Relaxed surfaces of Sn3CuZr3Ni2 (P3m1)

Miller indices refer to the conventional cell with roughly a = 4.4 Å, c = 10.7 Å. A slab's termination, or an adsorbate's site, needn't be the most stable one. Unless it was free, the lattice is the bulk crystal's, which may come from another functional.

A (0001) slab (1 Cu, 2 Ni, 3 Sn and 3 Zr atoms), relaxed in r2SCAN with the first 3 atoms held:
9
Lattice="4.343 0 0 -2.1715 3.7611 0 0 0 23.8489" pbc="T T F"
Zr 2.171 1.254 10.991
Ni 0 2.507 11.877
Sn 0 0 12.724
Zr 0 0 7.576
Ni 2.171 1.254 8.298
Sn 0 2.507 9.224
Zr 0 2.507 14.495
Cu 0 0 15.479
Sn 2.171 1.254 16.155

A (10-11) slab (3 Cu, 6 Ni, 9 Sn and 9 Zr atoms), relaxed in r2SCAN with the first 9 atoms held:
27
Lattice="4.343 0 0 2.1715 11.2875 0 0 0 23.8978" pbc="T T F"
Sn 2.171 8.738 11.046
Sn 2.171 1.286 11.072
Sn 4.343 5.031 11.066
Cu 0 0.001 11.947
Ni 4.343 7.522 11.946
Ni 2.171 3.78 11.953
Zr 2.171 6.269 12.833
Zr 4.343 9.983 12.816
Zr 4.343 2.559 12.852
Sn 4.343 2.566 7.683
Sn 2.171 6.278 7.714
Sn 4.343 9.987 7.675
Cu 2.171 1.253 8.297
Ni 4.343 5.044 8.447
Ni 2.171 8.785 8.432
Zr 2.171 11.275 9.245
Zr 2.171 3.79 9.303
Zr 4.343 7.519 9.278
Sn 4.343 0.004 14.644
Sn 2.171 3.792 14.588
Sn 4.343 7.496 14.582
Ni 4.343 2.543 15.535
Ni 2.171 6.256 15.536
Cu 4.343 10.03 15.611
Zr 2.171 1.353 16.248
Zr 4.343 5.016 16.262
Zr 2.171 8.676 16.25

A (01-12) slab (8 Cu, 16 Ni, 24 Sn and 24 Zr atoms), relaxed in r2SCAN with the first 30 atoms held:
72
Lattice="8.686 0 0 4.343 13.0325 0 0 0 27.2984" pbc="T T F"
Zr 4.343 0.005 12.119
Zr 8.686 0.005 12.119
Sn 2.171 2.162 12.109
Sn 6.514 2.162 12.109
Zr 4.343 4.303 12.087
Zr 8.686 4.303 12.087
Sn 2.171 6.492 12.098
Sn 6.514 6.492 12.098
Zr 4.343 8.735 12.149
Zr 8.686 8.735 12.149
Sn 6.514 10.899 12.143
Sn 10.857 10.899 12.143
Ni 4.343 2.16 13.643
Ni 8.686 2.16 13.643
Cu 4.343 6.519 13.653
Cu 8.686 6.519 13.653
Ni 4.343 10.867 13.656
Ni 8.686 10.867 13.656
Zr 2.171 2.132 15.158
Zr 6.514 2.132 15.158
Sn 4.343 4.321 15.17
Sn 8.686 4.321 15.17
Zr 6.514 6.564 15.22
Zr 10.857 6.564 15.22
Sn 4.343 8.728 15.214
Sn 8.686 8.728 15.214
Zr 6.514 10.867 15.191
Zr 10.857 10.867 15.191
Sn 4.343 13.024 15.18
Sn 8.686 13.024 15.18
Ni 8.686 2.189 7.799
Ni 4.343 6.499 7.833
Cu 8.686 10.87 7.801
Sn 4.343 0.075 8.942
Sn 4.343 4.249 8.929
Sn 8.686 4.404 8.929
Sn 8.686 8.612 8.897
Sn 4.343 8.741 8.913
Sn 4.343 13.019 8.96
Zr 2.182 2.168 9.111
Zr 6.504 2.168 9.111
Zr 6.535 6.458 9.091
Zr 10.837 6.458 9.091
Zr 6.375 10.917 9.14
Zr 10.997 10.917 9.14
Ni 2.172 0.003 10.608
Ni 6.514 0.003 10.608
Ni 2.174 4.333 10.596
Ni 6.512 4.333 10.596
Cu 6.518 8.69 10.591
Cu 10.854 8.69 10.591
Ni 2.174 0.001 16.687
Ni 6.512 0.001 16.687
Cu 2.166 4.344 16.714
Cu 6.52 4.344 16.714
Ni 6.519 8.689 16.702
Ni 10.853 8.689 16.702
Zr 8.686 4.33 18.238
Zr 4.343 4.549 18.193
Zr 4.343 8.697 18.188
Zr 8.686 8.724 18.193
Zr 8.686 12.911 18.162
Zr 4.343 13.017 18.173
Sn 6.571 10.851 18.343
Sn 10.801 10.851 18.343
Sn 2.097 2.151 18.382
Sn 6.589 2.151 18.382
Sn 2.23 6.577 18.412
Sn 6.456 6.577 18.412
Cu 4.343 2.232 19.484
Ni 8.686 6.485 19.492
Ni 4.343 10.867 19.501

A (10-12) slab (4 Cu, 8 Ni, 12 Sn and 12 Zr atoms), relaxed in r2SCAN with the first 14 atoms held:
36
Lattice="4.343 0 0 0 13.0325 0 0 0 27.2455" pbc="T T F"
Zr 0 0.046 11.617
Sn 2.171 6.483 11.561
Ni 0 5.067 12.096
Zr 2.171 3.62 12.608
Sn 0 10.166 12.629
Cu 2.171 8.691 13.122
Sn 2.171 0.739 13.643
Zr 0 7.199 13.603
Ni 0 12.326 14.156
Sn 0 4.312 14.633
Zr 2.171 10.907 14.688
Ni 2.171 2.896 15.167
Zr 0 1.449 15.68
Sn 2.171 7.995 15.701
Sn 2.171 4.88 7.703
Ni 0 3.575 8.197
Zr 2.171 2.085 8.618
Sn 0 8.576 8.7
Ni 2.171 7.213 9.062
Sn 2.171 12.32 9.422
Zr 0 5.75 9.519
Cu 0 10.9 9.974
Zr 2.171 9.461 10.511
Sn 0 2.869 10.611
Ni 2.171 1.464 11.112
Cu 0 6.521 16.193
Zr 2.171 5.008 16.708
Sn 0 11.563 16.708
Ni 2.171 10.125 17.264
Sn 2.171 2.139 17.693
Zr 0 8.704 17.782
Ni 0 0.691 18.243
Zr 2.171 12.328 18.615
Sn 0 5.897 18.892
Cu 2.171 4.327 19.287
Zr 0 2.902 19.574

A (11-20) slab (5 Cu, 10 Ni, 15 Sn and 15 Zr atoms), relaxed in r2SCAN:
45
Lattice="7.5223 0 0 0 10.6425 0 0 0 23.686" pbc="T T F"
Sn 4.975 3.546 7.322
Sn 2.486 7.107 7.346
Sn 7.51 10.58 7.317
Cu 7.52 2.656 7.507
Zr 2.508 1.721 7.552
Zr 0.006 5.372 7.582
Zr 5.004 8.87 7.594
Ni 5.032 6.229 7.664
Ni 2.534 9.787 7.67
Zr 6.293 1.717 9.617
Zr 3.774 5.402 9.624
Zr 1.275 8.87 9.634
Cu 3.78 2.674 9.674
Sn 1.267 3.56 9.654
Ni 1.226 6.188 9.673
Sn 6.293 7.121 9.696
Ni 6.251 9.748 9.669
Sn 3.781 10.637 9.701
Zr 2.478 1.712 11.843
Cu 7.51 2.645 11.843
Sn 5.004 3.572 11.843
Zr 7.517 5.353 11.843
Ni 5.022 6.219 11.843
Sn 2.495 7.096 11.843
Zr 4.99 8.845 11.843
Ni 2.507 9.768 11.843
Sn 7.507 10.586 11.843
Cu 3.78 2.674 14.012
Sn 1.267 3.56 14.032
Ni 1.226 6.188 14.013
Sn 6.293 7.121 13.99
Ni 6.251 9.748 14.017
Sn 3.781 10.637 13.985
Zr 6.293 1.717 14.069
Zr 3.774 5.402 14.062
Zr 1.275 8.87 14.052
Ni 5.032 6.229 16.022
Ni 2.534 9.787 16.016
Zr 2.508 1.721 16.134
Zr 0.006 5.372 16.104
Zr 5.004 8.87 16.092
Cu 7.52 2.656 16.179
Sn 2.486 7.107 16.34
Sn 4.975 3.546 16.364
Sn 7.51 10.58 16.369

A (10-14) slab (5 Cu, 10 Ni, 15 Sn and 15 Zr atoms), relaxed in r2SCAN with the first 9 atoms held:
45
Lattice="4.343 0 0 0 18.4283 0 0 0 23.7759" pbc="T T F"
Zr 2.171 12.256 11.844
Zr 2.171 0.032 11.932
Ni 0 1.548 11.903
Sn 2.171 3.082 11.901
Zr 2.171 6.142 11.886
Ni 0 7.678 11.885
Sn 2.171 9.19 11.853
Cu 0 13.823 11.889
Sn 2.171 15.378 11.916
Sn 2.171 15.37 7.318
Sn 2.171 3.121 7.406
Sn 2.171 9.217 7.416
Cu 0 1.528 7.542
Zr 2.171 12.28 7.624
Zr 2.171 18.419 7.57
Zr 2.171 6.137 7.672
Ni 0 7.645 7.725
Ni 0 13.785 7.705
Zr 0 15.303 9.61
Sn 0 0.009 9.729
Zr 0 3.077 9.732
Ni 2.171 4.62 9.736
Zr 0 9.171 9.666
Ni 2.171 10.773 9.719
Sn 0 12.225 9.704
Cu 2.171 16.871 9.717
Sn 0 6.102 9.756
Sn 0 6.109 14.038
Zr 0 9.135 14.042
Sn 0 18.403 14.037
Zr 0 3.053 14.097
Ni 2.171 4.633 14.066
Cu 2.171 10.715 14.058
Sn 0 12.246 14.061
Ni 2.171 16.91 14.076
Zr 0 15.366 14.172
Ni 0 1.504 16.056
Ni 0 13.774 16.078
Zr 2.171 18.421 16.123
Zr 2.171 6.081 16.151
Cu 0 7.657 16.208
Zr 2.171 12.335 16.21
Sn 2.171 3.054 16.351
Sn 2.171 9.254 16.42
Sn 2.171 15.384 16.426
